Relaxed structures from a DFT study of Ge on Ga's site at the antiphase boundary on (110) in GaP (F-43m)

They can include metastable forms and reference structures, such as a clean host or a free molecule. Learned potentials proposed many of the starting structures, and made any amorphous part.

A guest at one site (Ga107GeP108, charge +1), relaxed in r2SCAN:
216
Lattice="0 10.904 0 -11.5654 0 0 0 0 34.7401" pbc="T T T"
Ga -9.638 2.939 0.931
Ga -5.783 2.938 0.938
Ga -1.928 2.939 0.931
P -7.712 4.3 0.93
P -3.854 4.3 0.93
P 0 4.299 0.927
Ga -9.635 8.387 0.939
Ga -5.783 8.379 0.94
Ga -1.931 8.387 0.939
P -7.708 9.746 0.927
P -3.858 9.745 0.927
P 0 9.746 0.944
Ga -7.705 0.204 2.834
Ga -3.861 0.204 2.834
Ga 0 0.229 2.838
Ga -7.716 5.656 2.847
Ga -3.851 5.656 2.847
Ga 0 5.663 2.837
P -9.633 1.569 2.877
P -5.783 1.571 2.882
P -1.933 1.569 2.877
P -9.643 7.03 2.889
P -5.783 7.013 2.888
P -1.923 7.029 2.889
Ga -5.783 2.944 4.809
Ga -9.649 2.952 4.787
Ga -1.917 2.952 4.787
P -7.715 4.297 4.77
P -3.851 4.297 4.77
P 0 4.312 4.761
Ga -9.614 8.392 4.825
Ga -5.783 8.388 4.812
Ga -1.952 8.392 4.825
P -7.703 9.758 4.759
P -3.863 9.758 4.759
P 0 9.765 4.783
P -9.64 1.493 6.731
P -5.783 1.507 6.731
P -1.926 1.493 6.731
P -9.638 6.946 6.727
P -5.783 6.948 6.728
P -1.928 6.946 6.726
Ga -7.692 0.062 6.769
Ga -3.874 0.062 6.769
Ge -0.001 0.083 6.783
Ga -7.707 5.535 6.768
Ga -3.859 5.535 6.768
Ga 0 5.537 6.767
Ga -7.707 3.995 8.622
Ga -3.858 3.995 8.621
Ga 0 4.007 8.628
Ga -7.696 9.451 8.639
Ga -3.87 9.451 8.639
P -9.649 2.578 8.669
P -5.783 2.584 8.668
P -1.917 2.578 8.669
P -9.627 8.042 8.652
P -5.783 8.028 8.665
P -1.939 8.042 8.652
Ga 0 9.408 8.692
Ga -9.624 1.141 10.593
Ga -5.783 1.142 10.588
Ga -1.942 1.141 10.593
P -7.717 5.231 10.623
P -3.849 5.231 10.623
P 0 5.235 10.63
Ga -9.642 6.593 10.589
Ga -5.783 6.583 10.582
Ga -1.924 6.593 10.589
P -7.706 10.683 10.635
P -3.859 10.683 10.635
P 0 10.704 10.633
P -9.638 2.521 12.512
P -5.783 2.524 12.509
P -1.928 2.521 12.512
P -9.637 7.971 12.51
P -5.783 7.964 12.507
P -1.929 7.971 12.51
Ga -7.712 3.885 12.553
Ga -3.854 3.885 12.553
Ga 0 3.882 12.555
Ga -7.707 9.33 12.558
Ga -3.859 9.33 12.558
Ga 0 9.327 12.554
Ga -9.636 1.153 14.456
Ga -5.783 1.157 14.455
Ga -1.929 1.153 14.456
P -7.711 5.245 14.465
P -3.855 5.245 14.465
P 0 5.245 14.466
Ga -9.638 6.605 14.458
Ga -5.783 6.605 14.457
Ga -1.927 6.605 14.458
P -7.709 10.697 14.465
P -3.857 10.697 14.465
P 0 10.698 14.459
P -9.638 2.517 16.385
P -5.783 2.518 16.385
P -1.928 2.517 16.385
Ga -7.711 3.88 16.39
Ga -3.855 3.88 16.39
Ga 0 3.88 16.391
P -9.638 7.971 16.385
P -5.783 7.97 16.385
P -1.928 7.971 16.385
Ga -7.71 9.333 16.391
Ga -3.856 9.333 16.391
Ga 0 9.332 16.387
Ga -9.638 1.154 18.326
Ga -5.783 1.154 18.326
Ga -1.928 1.154 18.326
P -7.711 5.245 18.304
P -3.855 5.245 18.304
P 0 5.245 18.304
Ga -9.638 6.606 18.325
Ga -5.783 6.606 18.326
Ga -1.928 6.606 18.325
P -7.71 10.697 18.305
P -3.856 10.697 18.305
P 0 10.697 18.302
Ga -7.711 3.881 20.224
Ga -3.855 3.881 20.224
Ga 0 3.881 20.224
Ga -7.71 9.332 20.224
Ga -3.855 9.332 20.224
Ga 0 9.332 20.223
P -9.638 2.519 20.26
P -5.783 2.519 20.26
P -1.928 2.519 20.26
P -9.638 7.971 20.26
P -5.783 7.971 20.26
P -1.928 7.971 20.26
P -7.711 5.236 22.138
P -3.855 5.236 22.138
P 0 5.236 22.138
P -7.71 10.688 22.138
P -3.855 10.688 22.138
P 0 10.687 22.137
Ga -9.638 1.138 22.193
Ga -5.783 1.139 22.193
Ga -1.928 1.138 22.193
Ga -9.638 6.591 22.193
Ga -5.783 6.59 22.193
Ga -1.928 6.591 22.193
P -9.638 2.59 24.101
P -5.783 2.59 24.101
P -1.928 2.59 24.101
Ga -7.711 3.998 24.14
Ga -3.855 3.998 24.14
Ga 0 3.998 24.14
P -9.638 8.042 24.101
P -5.783 8.042 24.101
P -1.928 8.042 24.101
Ga -7.71 9.45 24.14
Ga -3.855 9.45 24.14
Ga 0 9.45 24.141
Ga -7.71 0.092 25.993
Ga -3.856 0.092 25.993
Ga 0 0.092 25.994
P -9.638 1.5 26.033
P -5.783 1.5 26.033
P -1.928 1.5 26.033
Ga -7.711 5.544 25.993
Ga -3.855 5.544 25.993
Ga 0 5.544 25.992
P -9.638 6.952 26.033
P -5.783 6.952 26.033
P -1.928 6.952 26.033
Ga -9.638 2.952 27.94
Ga -5.783 2.952 27.94
Ga -1.928 2.952 27.94
Ga -9.638 8.404 27.941
Ga -5.783 8.404 27.94
Ga -1.928 8.404 27.941
P -7.711 4.307 27.996
P -3.855 4.307 27.996
P 0 4.307 27.996
P -7.71 9.759 27.996
P -3.855 9.759 27.996
P 0 9.759 27.999
Ga -7.71 0.21 29.908
Ga -3.856 0.21 29.908
Ga 0 0.209 29.913
P -9.638 1.571 29.874
P -5.783 1.572 29.874
P -1.928 1.571 29.874
Ga -7.711 5.662 29.909
Ga -3.855 5.662 29.909
Ga 0 5.662 29.909
P -9.638 7.024 29.875
P -5.783 7.023 29.874
P -1.928 7.024 29.875
Ga -9.638 2.936 31.806
Ga -5.783 2.937 31.807
Ga -1.928 2.936 31.806
P -7.711 4.297 31.83
P -3.855 4.297 31.83
P 0 4.297 31.83
Ga -9.638 8.389 31.808
Ga -5.783 8.388 31.807
Ga -1.928 8.389 31.808
P -7.71 9.749 31.829
P -3.856 9.749 31.829
P 0 9.749 31.837
Ga -7.708 0.209 33.742
Ga -3.858 0.209 33.742
P -9.637 1.57 33.749
P -5.783 1.574 33.75
P -1.928 1.57 33.749
Ga -7.711 5.661 33.743
Ga -3.855 5.661 33.743
Ga 0 5.662 33.741
P -5.783 7.022 33.748
Ga 0 0.21 33.752
P -9.639 7.025 33.75
P -1.927 7.025 33.75

A guest at one site (Ga107GeP108, charge +1), relaxed in r2SCAN:
216
Lattice="0 10.904 0 -11.5654 0 0 0 0 34.7401" pbc="T T T"
Ga -5.778 2.929 0.934
Ga -1.934 2.929 0.934
Ga -9.639 2.956 0.927
P -7.705 4.294 0.922
P -3.856 4.295 0.926
P -0.006 4.294 0.922
Ga -9.639 8.389 0.937
Ga -5.789 8.38 0.947
Ga -1.923 8.38 0.947
P -3.856 9.737 0.933
P -11.562 9.755 0.936
P -7.715 9.755 0.936
Ga -3.856 0.191 2.845
Ga -3.856 5.649 2.84
Ga -11.554 5.662 2.821
Ga -7.724 5.661 2.821
Ga -7.686 0.197 2.86
Ga -0.026 0.197 2.86
P -9.639 1.574 2.897
P -5.776 1.569 2.882
P -1.936 1.569 2.882
P -9.639 7.028 2.886
P -5.786 7.008 2.894
P -1.925 7.008 2.894
Ge -9.639 2.944 4.821
Ga -5.766 2.919 4.822
Ga -1.945 2.919 4.822
P -11.561 4.301 4.766
P -7.716 4.301 4.766
P -3.856 4.309 4.769
Ga -9.639 8.399 4.821
Ga -5.779 8.39 4.819
Ga -1.933 8.39 4.819
P -7.707 9.749 4.769
P -0.004 9.749 4.769
P -3.856 9.751 4.767
P -9.639 1.488 6.728
P -5.776 1.498 6.739
P -1.936 1.498 6.739
P -5.784 6.945 6.726
P -1.928 6.945 6.726
P -9.638 6.958 6.733
Ga -7.688 0.08 6.767
Ga -3.856 0.075 6.775
Ga -0.024 0.08 6.767
Ga -11.557 5.545 6.797
Ga -7.72 5.545 6.797
Ga -3.856 5.536 6.78
Ga -7.7 3.996 8.641
Ga -3.856 4.001 8.637
Ga -0.011 3.996 8.641
Ga -3.856 9.443 8.631
Ga -11.559 9.453 8.639
Ga -7.718 9.453 8.64
P -9.638 2.598 8.654
P -5.78 2.587 8.67
P -1.932 2.587 8.67
P -9.639 8.041 8.669
P -5.791 8.039 8.658
P -1.921 8.038 8.658
Ga -9.638 1.132 10.585
Ga -5.779 1.138 10.589
Ga -1.932 1.138 10.589
P -7.711 5.236 10.633
P -3.856 5.241 10.63
P 0 5.236 10.633
Ga -9.638 6.591 10.589
Ga -5.785 6.595 10.584
Ga -1.927 6.595 10.584
P -7.709 10.689 10.632
P -3.856 10.682 10.629
P -0.003 10.689 10.632
P -9.639 2.522 12.502
P -5.781 2.521 12.509
P -1.93 2.521 12.509
P -9.638 7.972 12.511
P -5.784 7.972 12.509
P -1.928 7.972 12.509
Ga -7.709 3.881 12.554
Ga -3.856 3.885 12.553
Ga -0.002 3.881 12.554
Ga -7.711 9.333 12.556
Ga -3.856 9.333 12.554
Ga 0 9.333 12.556
Ga -9.639 1.155 14.45
Ga -5.782 1.156 14.455
Ga -1.929 1.156 14.455
P -7.711 5.245 14.465
P -3.856 5.247 14.465
P -0.001 5.245 14.465
Ga -9.639 6.606 14.455
Ga -5.784 6.607 14.454
Ga -1.928 6.607 14.454
P -7.711 10.699 14.464
P -3.856 10.698 14.465
P -0.001 10.699 14.464
P -9.639 2.519 16.381
P -5.783 2.519 16.385
P -1.929 2.519 16.385
Ga -7.711 3.881 16.388
Ga -3.856 3.882 16.389
Ga -0.001 3.881 16.388
P -9.639 7.971 16.384
P -5.784 7.971 16.384
P -1.928 7.971 16.384
Ga -7.711 9.334 16.388
Ga -3.856 9.333 16.389
Ga -0.001 9.334 16.388
Ga -9.639 1.155 18.322
Ga -5.783 1.155 18.324
Ga -1.928 1.155 18.324
P -7.711 5.246 18.303
P -3.856 5.247 18.304
P -0.001 5.246 18.303
Ga -9.639 6.607 18.324
Ga -5.784 6.607 18.323
Ga -1.928 6.607 18.323
P -7.711 10.698 18.303
P -3.856 10.698 18.304
P -0.001 10.698 18.303
Ga -7.711 3.882 20.222
Ga -3.856 3.882 20.222
Ga -0.001 3.882 20.222
Ga -7.711 9.334 20.223
Ga -3.856 9.333 20.223
Ga -0.001 9.334 20.223
P -9.639 2.52 20.258
P -5.783 2.52 20.259
P -1.928 2.52 20.259
P -9.639 7.972 20.259
P -5.784 7.972 20.259
P -1.928 7.972 20.259
P -7.711 5.236 22.137
P -3.856 5.237 22.137
P -0.001 5.236 22.137
P -7.711 10.689 22.137
P -3.856 10.689 22.137
P -0.001 10.689 22.137
Ga -9.639 1.14 22.19
Ga -5.783 1.14 22.191
Ga -1.928 1.14 22.191
Ga -9.639 6.592 22.191
Ga -5.784 6.592 22.191
Ga -1.928 6.592 22.191
P -9.639 2.591 24.102
P -5.783 2.591 24.101
P -1.928 2.591 24.101
Ga -7.711 3.999 24.139
Ga -3.856 3.999 24.139
Ga -0.001 3.999 24.139
P -9.639 8.043 24.101
P -5.784 8.043 24.101
P -1.928 8.043 24.101
Ga -7.711 9.451 24.139
Ga -3.856 9.451 24.138
Ga -0.001 9.451 24.139
Ga -7.711 0.092 25.991
Ga -3.856 0.092 25.991
Ga -0.001 0.092 25.991
P -9.639 1.5 26.034
P -5.783 1.501 26.032
P -1.928 1.501 26.032
Ga -7.711 5.545 25.991
Ga -3.856 5.545 25.991
Ga -0.001 5.545 25.991
P -9.639 6.953 26.032
P -5.784 6.953 26.033
P -1.928 6.953 26.033
Ga -9.639 2.952 27.941
Ga -5.783 2.952 27.938
Ga -1.929 2.952 27.938
Ga -9.639 8.404 27.939
Ga -5.784 8.404 27.939
Ga -1.928 8.404 27.939
P -7.711 4.307 27.995
P -3.856 4.308 27.995
P -0.001 4.307 27.995
P -7.711 9.76 27.997
P -3.856 9.759 27.996
P -0.001 9.76 27.997
Ga -7.711 0.21 29.909
Ga -3.856 0.209 29.907
Ga -0.001 0.21 29.909
P -9.639 1.571 29.879
P -5.783 1.572 29.874
P -1.929 1.572 29.874
Ga -7.711 5.661 29.906
Ga -3.856 5.662 29.907
Ga -0.001 5.661 29.906
P -9.639 7.023 29.874
P -5.784 7.023 29.874
P -1.928 7.023 29.875
Ga -9.639 2.936 31.812
Ga -5.781 2.935 31.806
Ga -1.93 2.935 31.806
P -7.71 4.295 31.829
P -3.856 4.299 31.83
P -0.001 4.295 31.829
Ga -9.639 8.388 31.805
Ga -5.784 8.388 31.807
Ga -1.928 8.388 31.807
P -7.711 9.749 31.831
P -3.856 9.747 31.829
P 0 9.749 31.831
Ga -7.708 0.207 33.744
Ga -3.856 0.199 33.745
Ga -0.004 0.207 33.744
P -5.781 1.568 33.748
P -1.931 1.568 33.748
Ga -7.711 5.664 33.736
Ga -3.856 5.663 33.743
Ga -0.001 5.664 33.736
P -9.639 7.026 33.749
P -9.639 1.567 33.759
P -5.785 7.026 33.752
P -1.927 7.026 33.752

A guest at one site (Ga107GeP108, charge +1), relaxed in r2SCAN:
216
Lattice="0 10.904 0 -11.5654 0 0 0 0 34.7401" pbc="T T T"
Ga -9.648 2.934 0.919
Ga -5.783 2.923 0.939
Ga -1.917 2.934 0.919
P -7.713 4.283 0.936
P -3.852 4.283 0.936
P 0 4.299 0.929
Ga -5.783 8.366 0.944
P -7.703 9.743 0.923
P -3.862 9.743 0.923
P 0 9.751 0.935
Ga -9.614 8.372 0.957
Ga -1.951 8.372 0.957
Ga -7.693 0.173 2.848
Ga -3.872 0.173 2.849
Ge 0 0.199 2.851
P -9.643 1.56 2.889
P -5.783 1.57 2.888
P -1.922 1.56 2.889
Ga -7.707 5.646 2.851
Ga -3.858 5.646 2.851
Ga 0 5.653 2.85
P -9.636 7.013 2.891
P -5.783 7.012 2.89
P -1.929 7.013 2.891
Ga -5.783 2.939 4.83
P -7.714 4.291 4.763
P -3.851 4.291 4.763
P 0 4.31 4.772
Ga -9.613 8.391 4.815
Ga -5.783 8.385 4.826
Ga -1.952 8.391 4.815
P -7.702 9.757 4.777
P -3.863 9.757 4.777
P 0 9.764 4.769
Ga -9.65 2.95 4.852
Ga -1.915 2.95 4.852
P -9.633 1.498 6.744
P -5.783 1.501 6.738
P -1.933 1.498 6.744
P -5.783 6.942 6.73
P -9.643 6.957 6.729
P -1.922 6.957 6.729
Ga -7.704 0.087 6.786
Ga -3.862 0.087 6.786
Ga 0 0.107 6.787
Ga -7.716 5.537 6.772
Ga -3.85 5.536 6.772
Ga 0 5.543 6.783
Ga -7.712 4.003 8.635
Ga -3.853 4.002 8.635
Ga 0 4.001 8.638
Ga -7.707 9.447 8.637
Ga -3.859 9.447 8.637
Ga 0 9.437 8.628
P -9.638 2.592 8.672
P -5.783 2.595 8.667
P -1.927 2.592 8.672
P -9.635 8.04 8.664
P -5.783 8.034 8.663
P -1.93 8.04 8.664
Ga -9.636 1.139 10.586
Ga -5.783 1.143 10.585
Ga -1.929 1.139 10.587
P -7.71 5.237 10.632
P -3.855 5.237 10.632
P 0 5.238 10.633
Ga -9.638 6.591 10.586
Ga -5.783 6.592 10.586
Ga -1.928 6.591 10.586
P -7.709 10.688 10.63
P -3.857 10.688 10.63
P 0 10.688 10.619
P -9.638 2.52 12.509
P -5.783 2.522 12.509
P -1.927 2.52 12.509
P -9.637 7.974 12.507
P -5.783 7.973 12.509
P -1.928 7.974 12.507
Ga 0 9.335 12.546
Ga -7.711 3.882 12.552
Ga -3.855 3.882 12.552
Ga 0 3.881 12.553
Ga -7.709 9.335 12.553
Ga -3.856 9.335 12.553
Ga -9.638 1.155 14.453
Ga -5.783 1.156 14.453
Ga -1.928 1.155 14.453
P -7.711 5.247 14.464
P -3.855 5.247 14.464
P 0 5.247 14.464
Ga -9.638 6.608 14.451
Ga -5.783 6.608 14.452
Ga -1.927 6.608 14.451
P -7.71 10.699 14.465
P -3.855 10.699 14.465
P 0 10.699 14.46
P -9.638 2.52 16.384
P -5.783 2.521 16.384
P -1.927 2.52 16.384
Ga -7.711 3.883 16.386
Ga -3.855 3.883 16.386
Ga 0 3.883 16.387
P -9.638 7.972 16.383
P -5.783 7.972 16.384
P -1.928 7.972 16.383
Ga -7.71 9.334 16.386
Ga -3.855 9.334 16.386
Ga 0 9.334 16.384
Ga -9.638 1.156 18.321
Ga -5.783 1.156 18.321
Ga -1.927 1.156 18.321
P -7.71 5.247 18.303
P -3.855 5.247 18.303
P 0 5.247 18.303
Ga -9.638 6.608 18.321
Ga -5.783 6.608 18.321
Ga -1.927 6.608 18.321
P -7.71 10.699 18.303
P -3.855 10.699 18.303
P 0 10.699 18.301
Ga -7.71 3.882 20.22
Ga -3.855 3.882 20.22
Ga 0 3.882 20.22
Ga -7.71 9.335 20.22
Ga -3.855 9.335 20.22
Ga 0 9.335 20.22
P -9.638 2.521 20.258
P -5.783 2.521 20.258
P -1.927 2.521 20.258
P -9.638 7.973 20.258
P -5.783 7.973 20.258
P -1.928 7.973 20.258
P -7.71 5.237 22.136
P -3.855 5.237 22.136
P 0 5.237 22.136
P -7.71 10.689 22.136
P -3.855 10.689 22.136
P 0 10.689 22.137
Ga -9.638 1.14 22.188
Ga -5.783 1.14 22.188
Ga -1.928 1.14 22.188
Ga -9.638 6.592 22.188
Ga -5.783 6.592 22.188
Ga -1.927 6.592 22.188
P -9.638 2.591 24.1
P -5.783 2.592 24.1
P -1.927 2.591 24.1
Ga -7.71 3.999 24.136
Ga -3.855 3.999 24.136
Ga 0 3.999 24.136
P -9.638 8.043 24.1
P -5.783 8.043 24.1
P -1.928 8.043 24.1
Ga -7.71 9.451 24.136
Ga -3.855 9.451 24.136
Ga 0 9.451 24.137
Ga -7.71 0.093 25.988
Ga -3.855 0.093 25.988
Ga 0 0.092 25.991
P -9.638 1.501 26.031
P -5.783 1.501 26.031
P -1.928 1.501 26.031
Ga -7.711 5.544 25.989
Ga -3.855 5.544 25.989
Ga 0 5.545 25.988
P -9.638 6.953 26.032
P -5.783 6.953 26.031
P -1.927 6.953 26.032
Ga -9.638 2.951 27.935
Ga -5.783 2.952 27.936
Ga -1.927 2.951 27.935
Ga -9.637 8.404 27.937
Ga -5.783 8.404 27.936
Ga -1.928 8.404 27.937
P -7.711 4.307 27.995
P -3.855 4.307 27.995
P 0 4.307 27.994
P -7.71 9.759 27.994
P -3.856 9.759 27.994
P 0 9.759 27.999
Ga -7.708 0.208 29.905
Ga -3.857 0.208 29.905
Ga 0 0.209 29.911
P -9.637 1.569 29.872
P -5.783 1.573 29.873
P -1.928 1.569 29.872
Ga -7.71 5.661 29.905
Ga -3.855 5.661 29.905
Ga 0 5.662 29.904
P -9.638 7.023 29.874
P -5.783 7.021 29.872
P -1.927 7.023 29.874
Ga -9.637 2.938 31.798
Ga -5.783 2.937 31.805
Ga -1.928 2.938 31.798
P -7.712 4.299 31.831
P -3.854 4.299 31.831
P 0 4.297 31.828
Ga -9.635 8.385 31.806
Ga -5.783 8.378 31.807
Ga -1.931 8.385 31.806
P -7.708 9.744 31.827
P -3.858 9.744 31.827
P 0 9.743 31.839
Ga -7.705 0.202 33.737
Ga -3.861 0.202 33.737
Ga 0 0.229 33.731
P -9.632 1.569 33.741
P -5.783 1.569 33.746
P -1.934 1.569 33.741
Ga 0 5.66 33.741
Ga -7.715 5.653 33.75
Ga -3.851 5.653 33.75
P -9.643 7.028 33.755
P -5.783 7.012 33.752
P -1.923 7.028 33.755

A guest at one site (Ga107GeP108, charge +1), relaxed in r2SCAN:
216
Lattice="0 10.904 0 -11.5654 0 0 0 0 34.7401" pbc="T T T"
Ge -9.638 2.929 0.946
Ga -5.765 2.898 0.95
Ga -1.946 2.898 0.95
P -11.562 4.286 0.932
P -7.715 4.286 0.932
P -3.856 4.296 0.933
Ga -9.638 8.379 0.95
Ga -5.779 8.37 0.95
Ga -1.932 8.37 0.95
P -7.708 9.735 0.932
P -3.856 9.737 0.933
P -0.003 9.736 0.932
Ga -7.687 0.195 2.84
Ga -0.024 0.196 2.84
Ga -3.856 0.189 2.855
P -9.638 1.573 2.877
P -5.776 1.567 2.897
P -1.935 1.567 2.897
Ga -3.856 5.649 2.861
Ga -11.554 5.66 2.88
Ga -7.722 5.66 2.88
P -9.638 7.026 2.893
P -5.786 7.01 2.886
P -1.925 7.01 2.886
Ga -5.777 2.945 4.837
Ga -1.934 2.945 4.837
Ga -9.638 2.968 4.843
P -7.706 4.302 4.779
P -3.856 4.305 4.776
P -0.005 4.302 4.779
Ga -9.638 8.405 4.834
Ga -5.789 8.399 4.824
Ga -1.923 8.399 4.824
P -3.856 9.749 4.769
P -11.56 9.767 4.767
P -7.717 9.767 4.767
P -9.638 1.493 6.73
P -5.781 1.497 6.737
P -1.93 1.497 6.737
P -9.638 6.955 6.736
P -5.785 6.956 6.733
P -1.926 6.956 6.733
Ga -7.707 0.089 6.782
Ga -3.856 0.084 6.779
Ga -0.004 0.089 6.782
Ga -7.71 5.547 6.787
Ga -3.856 5.547 6.781
Ga -0.001 5.547 6.787
Ga -7.709 3.998 8.635
Ga -3.856 4.002 8.634
Ga -0.002 3.998 8.635
Ga -7.711 9.449 8.636
Ga -3.856 9.449 8.636
Ga 0 9.449 8.636
P -9.638 2.591 8.659
P -5.781 2.591 8.667
P -1.93 2.591 8.667
P -9.638 8.043 8.668
P -5.784 8.043 8.667
P -1.928 8.043 8.667
Ga -9.638 1.141 10.581
Ga -5.782 1.141 10.584
Ga -1.929 1.141 10.584
P -7.711 5.236 10.631
P -3.856 5.238 10.632
P 0 5.236 10.631
Ga -9.638 6.592 10.585
Ga -5.783 6.592 10.584
Ga -1.928 6.592 10.584
P -7.71 10.691 10.63
P -3.856 10.689 10.631
P -0.001 10.691 10.63
P -9.638 2.522 12.507
P -5.783 2.522 12.509
P -1.928 2.522 12.509
P -9.638 7.974 12.508
P -5.783 7.974 12.508
P -1.928 7.974 12.508
Ga -7.711 3.883 12.551
Ga -3.856 3.883 12.552
Ga 0 3.883 12.552
Ga -7.711 9.335 12.55
Ga -3.856 9.335 12.551
Ga 0 9.335 12.55
Ga -9.638 1.156 14.449
Ga -5.783 1.156 14.451
Ga -1.928 1.156 14.451
P -7.711 5.248 14.464
P -3.856 5.248 14.464
P 0 5.248 14.464
Ga -9.638 6.609 14.451
Ga -5.783 6.609 14.45
Ga -1.928 6.609 14.45
P -7.711 10.7 14.464
P -3.856 10.699 14.464
P 0 10.7 14.464
P -9.638 2.521 16.383
P -5.783 2.521 16.383
P -1.928 2.521 16.383
Ga -7.711 3.883 16.385
Ga -3.856 3.883 16.385
Ga 0 3.883 16.385
P -9.638 7.973 16.384
P -5.783 7.973 16.383
P -1.928 7.973 16.383
Ga -7.711 9.335 16.385
Ga -3.856 9.335 16.385
Ga 0 9.335 16.385
Ga -9.638 1.157 18.319
Ga -5.783 1.157 18.32
Ga -1.928 1.157 18.319
P -7.711 5.248 18.303
P -3.856 5.248 18.303
P 0 5.248 18.303
Ga -9.638 6.608 18.319
Ga -5.783 6.609 18.32
Ga -1.928 6.609 18.319
P -7.711 10.7 18.303
P -3.856 10.7 18.303
P 0 10.7 18.303
Ga -7.711 3.883 20.219
Ga -3.856 3.883 20.219
Ga 0 3.883 20.219
Ga -7.711 9.335 20.219
Ga -3.856 9.335 20.219
Ga 0 9.335 20.219
P -9.638 2.522 20.259
P -5.783 2.522 20.258
P -1.928 2.522 20.258
P -9.638 7.974 20.258
P -5.783 7.974 20.258
P -1.928 7.974 20.258
P -7.711 5.238 22.136
P -3.856 5.238 22.136
P 0 5.238 22.136
P -7.711 10.69 22.136
P -3.856 10.69 22.136
P 0 10.69 22.136
Ga -9.638 1.141 22.187
Ga -5.783 1.141 22.186
Ga -1.928 1.141 22.186
Ga -9.638 6.593 22.186
Ga -5.783 6.593 22.186
Ga -1.928 6.593 22.186
P -9.638 2.591 24.103
P -5.783 2.592 24.099
P -1.928 2.592 24.099
Ga -7.711 3.999 24.134
Ga -3.856 4 24.134
Ga -0.001 3.999 24.134
P -9.638 8.044 24.1
P -5.783 8.044 24.1
P -1.928 8.044 24.1
Ga -7.711 9.452 24.135
Ga -3.856 9.451 24.134
Ga 0 9.452 24.135
Ga -7.71 0.093 25.988
Ga -3.856 0.093 25.987
Ga -0.001 0.093 25.988
P -9.638 1.5 26.035
P -5.783 1.502 26.031
P -1.928 1.502 26.031
Ga -7.711 5.544 25.986
Ga -3.856 5.545 25.987
Ga 0 5.544 25.986
P -9.638 6.953 26.031
P -5.784 6.953 26.031
P -1.928 6.953 26.031
Ga -9.638 2.952 27.939
Ga -5.781 2.952 27.934
Ga -1.93 2.952 27.934
Ga -9.638 8.405 27.933
Ga -5.783 8.404 27.935
Ga -1.928 8.404 27.935
P -7.71 4.306 27.994
P -3.856 4.31 27.995
P -0.001 4.306 27.994
P -7.711 9.759 27.995
P -3.856 9.758 27.993
P 0 9.759 27.995
Ga -7.707 0.208 29.905
Ga -3.856 0.2 29.907
Ga -0.004 0.208 29.905
P -9.638 1.567 29.883
P -5.781 1.567 29.871
P -1.931 1.567 29.871
Ga -7.71 5.664 29.898
Ga -3.856 5.664 29.906
Ga -0.001 5.664 29.898
P -9.638 7.025 29.872
P -5.785 7.026 29.875
P -1.926 7.026 29.875
Ga -5.777 2.928 31.8
Ga -1.934 2.928 31.8
Ga -9.638 2.956 31.794
P -7.704 4.294 31.822
P -3.856 4.294 31.826
P -0.007 4.294 31.822
Ga -9.638 8.387 31.804
Ga -5.788 8.38 31.814
Ga -1.923 8.38 31.814
P -3.856 9.737 31.832
P -11.561 9.754 31.834
P -7.715 9.754 31.834
Ga -3.856 0.188 33.748
P -5.775 1.567 33.745
P -1.936 1.567 33.745
Ga -3.856 5.648 33.743
Ga -11.555 5.66 33.724
Ga -7.722 5.66 33.724
P -9.638 7.026 33.749
Ga -7.686 0.194 33.761
Ga -0.025 0.194 33.761
P -9.638 1.573 33.759
P -5.786 7.009 33.757
P -1.925 7.009 33.757
